Relaxed crystal structures

La2Sn2O5 (R-3m), relaxed in r2SCAN+rVV10:
{"group": "R-3m", "cell": {"a": 3.843, "c": 38.818}, "sites": [["La", "6c", 0, 0, 0.293], ["Sn", "6c", 0, 0, 0.4464], ["O", "3a", 0, 0, 0], ["O", "6c", 0, 0, 0.0957], ["O", "6c", 0, 0, 0.3893]]}

La2Sn2O5 (P21/m), relaxed in r2SCAN+rVV10:
{"group": "P2_1/m", "cell": {"a": 7.785, "b": 5.873, "c": 7.057, "beta": 105.94}, "sites": [["La", "2e", 0.6605, 0.25, 0.6408], ["La", "2e", 0.1596, 0.25, 0.6403], ["Sn", "2e", 0.0356, 0.25, 0.1173], ["Sn", "2e", 0.5233, 0.25, 0.1183], ["O", "2e", 0.7585, 0.25, 0.034], ["O", "4f", 0.084, 0.0104, 0.3423], ["O", "4f", 0.5874, 0.0085, 0.3422]]}

La2Sn2O5 (P-4m2), relaxed in r2SCAN+rVV10:
{"group": "P-4m2", "cell": {"a": 3.938, "c": 10.489}, "sites": [["La", "2g", 0, 0.5, 0.1538], ["Sn", "2g", 0, 0.5, 0.6183], ["O", "1a", 0, 0, 0], ["O", "2e", 0, 0, 0.287], ["O", "2f", 0.5, 0.5, 0.2688]]}

La2Sn2O5 (P2/c), relaxed in r2SCAN+rVV10:
{"group": "P2/c", "cell": {"a": 9.768, "b": 5.835, "c": 5.775, "beta": 90.65}, "sites": [["La", "4g", 0.1295, 0.2276, 0.0165], ["Sn", "4g", 0.3572, 0.2382, 0.4909], ["O", "2e", 0, 0.977, 0.25], ["O", "4g", 0.1579, 0.372, 0.4403], ["O", "4g", 0.2944, 0.0199, 0.7556]]}

La2Sn2O5 (Cmme), relaxed in r2SCAN+rVV10:
{"group": "Cmme", "cell": {"a": 5.806, "b": 21.975, "c": 5.692}, "sites": [["La", "8m", 0, 0.0569, 0.2413], ["Sn", "8m", 0, 0.1689, 0.7763], ["O", "4a", 0.25, 0, 0], ["O", "4b", 0.25, 0, 0.5], ["O", "4g", 0, 0.25, 0.9197], ["O", "8j", 0.25, 0.1306, 0]]}

La2Sn2O5 (Pnma), relaxed in r2SCAN+rVV10:
{"group": "Pnma", "cell": {"a": 13.571, "b": 5.873, "c": 7.784}, "sites": [["La", "4c", 0.0704, 0.25, 0.1255], ["La", "4c", 0.0702, 0.25, 0.6245], ["Sn", "4c", 0.3091, 0.25, 0.3812], ["Sn", "4c", 0.3087, 0.25, 0.8685], ["O", "4c", 0.267, 0.25, 0.125], ["O", "8d", 0.421, 0.0086, 0.3733], ["O", "8d", 0.4212, 0.0103, 0.8767]]}

La2Sn2O5 (P21/m), relaxed in r2SCAN+rVV10:
{"group": "P2_1/m", "cell": {"a": 7.788, "b": 5.859, "c": 6.981, "beta": 100.68}, "sites": [["La", "2e", 0.9051, 0.25, 0.6546], ["La", "2e", 0.3944, 0.25, 0.6198], ["Sn", "2e", 0.3178, 0.25, 0.1098], ["Sn", "2e", 0.8084, 0.25, 0.1312], ["O", "2e", 0.0508, 0.25, 0.0513], ["O", "4f", 0.3514, 0.009, 0.3339], ["O", "4f", 0.8491, 0.0079, 0.3514]]}

La2Sn2O5 (P21/m), relaxed in r2SCAN+rVV10:
{"group": "P2_1/m", "cell": {"a": 8.383, "b": 5.631, "c": 7.091, "beta": 109.32}, "sites": [["La", "2e", 0.1161, 0.25, 0.9246], ["La", "2e", 0.6213, 0.25, 0.6926], ["Sn", "2e", 0.6539, 0.25, 0.2087], ["Sn", "2e", 0.1481, 0.25, 0.4405], ["O", "2e", 0.4067, 0.25, 1.0519], ["O", "4f", 0.6359, 0.9989, 0.417], ["O", "4f", 0.1276, 0.0068, 0.2015]]}

La2Sn2O5 (P-1), relaxed in r2SCAN+rVV10:
{"group": "P-1", "cell": {"a": 8.581, "b": 5.759, "c": 7.252, "alpha": 100.12, "beta": 111.07, "gamma": 86.89}, "sites": [["La", "2i", 0.1162, 0.2264, 0.9279], ["La", "2i", 0.6234, 0.264, 0.6804], ["Sn", "2i", 0.6182, 0.2526, 0.1891], ["Sn", "2i", 0.1285, 0.2925, 0.425], ["O", "2i", 0.3824, 0.3736, 0.0741], ["O", "2i", 0.5779, 0.0282, 0.357], ["O", "2i", 0.6475, 0.522, 0.4387], ["O", "2i", 0.1466, 0.0176, 0.2012], ["O", "2i", 0.0885, 0.5004, 0.2041]]}

La2Sn2O5 (P21/m), relaxed in r2SCAN+rVV10:
{"group": "P2_1/m", "cell": {"a": 7.727, "b": 11.846, "c": 3.897, "beta": 121.24}, "sites": [["La", "4f", 0.2459, 0.0267, -0.0016], ["Sn", "2e", -0.0861, 0.25, -0.1701], ["Sn", "2e", 0.5103, 0.25, 0.0055], ["O", "2e", 0.2096, 0.25, 0.9089], ["O", "4f", 0.8919, 0.0724, 0.6352], ["O", "4f", 0.4503, 0.0996, 0.6971]]}
